Relaxed structures: P63mc ZnO(10-10) on I4/mmm Ca2ZnN2(001)

3 cells of ZnO(10-10) on 4 of Ca2ZnN2(001), with [0001] along [1-10]; the film is strained by +3.9% and −3.1% in the plane and −0.9% along its normal. The learned potential PET-MAD placed the film on the substrate, for up to three pairs of terminations. DFT then relaxed up to 6 Å on each side of the interface, with the rest of the substrate held and the rest of the film rigid, and the same atoms of each slab alone.

The interface (32 Ca, 32 N, 48 O and 64 Zn atoms), relaxed in r2SCAN+rVV10:
176
Lattice="3.5633 3.5633 0 -7.1265 7.1265 0 0 0 60.48" pbc="T T F"
Ca 0.001 0.002 7.639
Ca -3.562 3.565 7.639
Ca 0.001 3.565 7.639
Ca -3.562 7.128 7.639
N -1.784 1.784 7.881
N 1.78 1.784 7.881
N -5.347 5.347 7.881
N -1.784 5.347 7.881
Zn -1.78 1.784 9.708
Zn 1.783 1.784 9.708
Zn -5.344 5.347 9.708
Zn -1.78 5.347 9.708
N -1.779 1.78 11.527
N -5.343 5.343 11.527
N -1.779 5.343 11.527
N -5.343 8.906 11.527
Ca 0 -0.001 11.73
Ca -3.563 3.562 11.73
Ca 0 3.562 11.73
Ca -3.563 7.126 11.73
Ca -1.782 1.782 13.897
Ca 1.782 1.782 13.897
Ca -5.345 5.345 13.897
Ca -1.782 5.345 13.897
N 0 0 14.109
N -3.563 3.563 14.109
N 0 3.563 14.109
N -3.563 7.127 14.109
Zn 0 0 15.936
Zn -3.563 3.563 15.936
Zn 0 3.563 15.936
Zn -3.563 7.127 15.936
N 0 0 17.762
N -3.563 3.563 17.762
N 0 3.563 17.762
N -3.563 7.127 17.762
Ca -1.782 1.782 17.974
Ca 1.782 1.782 17.974
Ca -5.345 5.345 17.974
Ca -1.782 5.345 17.974
Ca 0 0 20.162
Ca -3.563 3.563 20.162
Ca 0 3.563 20.162
Ca -3.563 7.127 20.162
N -1.782 1.782 20.374
N 1.782 1.782 20.374
N -5.345 5.345 20.374
N -1.782 5.345 20.374
Zn -1.782 1.782 22.2
Zn 1.782 1.782 22.2
Zn -5.345 5.345 22.2
Zn -1.782 5.345 22.2
N -1.782 1.782 24.027
N 1.782 1.782 24.027
N -5.345 5.345 24.027
N -1.782 5.345 24.027
Ca 0 0 24.239
Ca -3.563 3.563 24.239
Ca 0 3.563 24.239
Ca -3.563 7.127 24.239
Ca 1.78 1.789 26.436
Ca -5.345 5.345 26.418
Ca -1.774 5.342 26.436
Ca 1.776 5.338 26.439
N -0.003 3.56 26.51
N -3.561 7.128 26.5
N 0.001 0.001 26.795
N -3.562 3.564 26.795
Zn -0.037 3.524 28.326
Zn -3.561 7.126 28.306
Zn -3.538 3.589 28.619
Zn -7.098 7.149 28.619
N -0.043 3.515 30.103
N -3.556 7.129 30.085
Ca -5.322 5.363 30.408
N -3.547 3.601 30.488
N -7.084 7.138 30.487
Ca 1.657 5.216 30.636
Ca -1.8 5.382 30.591
Ca -5.303 8.885 30.591
Zn -0.434 7.486 32.416
Zn -3.199 10.252 32.416
O -1.931 6.244 32.702
O -4.441 8.754 32.702
O 0.592 4.151 32.909
O -5.011 5.674 33.068
Zn -3.577 7.108 33.239
Zn -1.731 1.828 33.608
O -0.057 1.007 33.688
Zn 1.262 2.474 33.651
O -2.552 3.502 33.689
Zn -1.085 4.82 33.652
Zn -5.322 5.363 35.061
O -3.154 7.531 35.231
Zn -0.456 0.533 35.594
O 1.649 2.789 35.556
Zn -3.025 3.102 35.594
O -0.77 5.207 35.556
O -1.364 2.195 36.234
Zn 0.043 3.601 36.307
O -3.84 4.693 36.258
Zn -2.405 6.06 36.267
O -5.992 6.845 36.258
Zn -4.625 8.28 36.267
Zn -1.736 1.82 38.16
O 0.427 3.987 38.174
Zn -4.112 4.196 38.16
O -1.949 6.362 38.174
Zn -6.487 6.571 38.16
O -4.324 8.738 38.174
O -0.166 1.017 39.04
O -2.541 3.392 39.04
O -4.917 5.768 39.04
Zn 1.233 2.414 39.053
Zn -1.142 4.79 39.053
Zn -3.518 7.165 39.053
Zn -0.548 0.632 40.935
O 1.615 2.799 40.949
Zn -2.924 3.008 40.935
O -0.761 5.174 40.949
Zn -5.299 5.383 40.935
O -3.136 7.55 40.949
O -1.353 2.204 41.815
Zn 0.046 3.602 41.828
O -3.729 4.58 41.815
Zn -2.33 5.978 41.828
O -6.104 6.955 41.815
Zn -4.705 8.353 41.828
Zn -1.736 1.82 43.711
O 0.427 3.987 43.725
Zn -4.112 4.196 43.711
O -1.949 6.362 43.725
Zn -6.487 6.571 43.711
O -4.324 8.738 43.725
O -0.166 1.017 44.59
Zn 1.233 2.414 44.604
O -2.541 3.392 44.59
Zn -1.142 4.79 44.604
O -4.917 5.768 44.59
Zn -3.518 7.165 44.604
Zn -0.548 0.632 46.486
O 1.615 2.799 46.5
Zn -2.924 3.008 46.486
O -0.761 5.174 46.5
Zn -5.299 5.383 46.486
O -3.136 7.55 46.5
O -1.353 2.204 47.366
Zn 0.046 3.602 47.379
O -3.729 4.58 47.366
Zn -2.33 5.978 47.379
O -6.104 6.955 47.366
Zn -4.705 8.353 47.379
Zn -1.722 1.837 49.278
O 0.438 3.997 49.266
Zn -4.098 4.212 49.278
O -1.938 6.372 49.266
Zn -6.473 6.588 49.278
O -4.313 8.748 49.266
O -0.163 1.021 50.137
Zn 1.228 2.412 50.089
O -2.538 3.396 50.137
Zn -1.147 4.787 50.089
O -4.914 5.772 50.137
Zn -3.523 7.163 50.089
O 1.625 2.811 52.019
O -0.75 5.186 52.019
O -3.126 7.561 52.019
Zn -0.545 0.643 52.115
Zn -2.921 3.019 52.115
Zn -5.296 5.394 52.115
Zn -0.061 3.497 52.586
Zn -2.437 5.873 52.586
Zn -4.812 8.248 52.586
O -1.363 2.202 52.861
O -3.738 4.578 52.861
O -6.114 6.953 52.861

The strained slab of P63mc ZnO(10-10) alone (48 O and 48 Zn atoms), relaxed in r2SCAN+rVV10:
96
Lattice="3.5633 3.5633 0 -7.1265 7.1265 0 0 0 33.6" pbc="T T F"
O 0.44 4.002 6.708
O -1.936 6.377 6.708
O -4.311 8.753 6.708
Zn 1.741 5.296 6.984
Zn -0.634 7.672 6.984
Zn -3.01 10.047 6.984
Zn 1.257 2.443 7.454
Zn -1.118 4.818 7.454
Zn -3.494 7.194 7.455
O -0.135 1.046 7.551
O -2.511 3.422 7.551
O -4.887 5.797 7.552
O 1.639 2.82 9.432
O -0.737 5.195 9.432
O -3.113 7.571 9.432
Zn -0.534 0.648 9.481
Zn -2.909 3.023 9.481
Zn -5.285 5.398 9.482
O -1.325 2.232 10.304
Zn 0.079 3.636 10.292
O -3.701 4.608 10.304
Zn -2.296 6.011 10.292
O -6.076 6.983 10.304
Zn -4.672 8.387 10.292
Zn -1.716 1.839 12.191
O 0.447 4.005 12.205
Zn -4.091 4.214 12.191
O -1.928 6.38 12.205
Zn -6.466 6.589 12.191
O -4.303 8.756 12.205
O -0.145 1.035 13.07
Zn 1.254 2.433 13.084
O -2.521 3.411 13.07
Zn -1.122 4.808 13.084
O -4.896 5.786 13.07
Zn -3.497 7.184 13.084
Zn -0.528 0.651 14.966
O 1.635 2.817 14.98
Zn -2.903 3.026 14.966
O -0.74 5.193 14.98
Zn -5.279 5.402 14.966
O -3.116 7.568 14.98
O -1.333 2.223 15.846
O -3.708 4.598 15.846
O -6.084 6.974 15.846
Zn 0.066 3.621 15.859
Zn -2.309 5.996 15.859
Zn -4.685 8.372 15.859
Zn -1.716 1.839 17.741
Zn -4.091 4.214 17.741
Zn -6.466 6.589 17.741
O 0.447 4.005 17.756
O -1.928 6.38 17.756
O -4.303 8.756 17.756
O -0.145 1.035 18.621
Zn 1.254 2.433 18.635
O -2.521 3.411 18.621
Zn -1.122 4.808 18.635
O -4.896 5.786 18.621
Zn -3.497 7.184 18.635
Zn -0.528 0.651 20.517
O 1.635 2.817 20.531
Zn -2.903 3.026 20.517
O -0.74 5.193 20.531
Zn -5.279 5.402 20.517
O -3.116 7.568 20.531
O -1.333 2.223 21.396
Zn 0.066 3.621 21.41
O -3.708 4.598 21.396
Zn -2.309 5.996 21.41
O -6.084 6.974 21.396
Zn -4.685 8.372 21.41
Zn -1.702 1.855 23.309
O 0.458 4.015 23.297
Zn -4.077 4.231 23.309
O -1.917 6.391 23.297
Zn -6.453 6.606 23.309
O -4.293 8.766 23.297
Zn 1.249 2.43 24.12
Zn -1.127 4.806 24.12
Zn -3.502 7.181 24.12
O -0.142 1.039 24.168
O -2.518 3.415 24.168
O -4.893 5.79 24.168
O 1.646 2.829 26.05
O -0.73 5.204 26.05
O -3.105 7.58 26.05
Zn -0.525 0.662 26.146
Zn -2.9 3.037 26.146
Zn -5.276 5.413 26.146
Zn -0.041 3.516 26.617
Zn -2.416 5.891 26.617
Zn -4.792 8.267 26.617
O -1.342 2.221 26.892
O -3.718 4.596 26.892
O -6.093 6.972 26.892
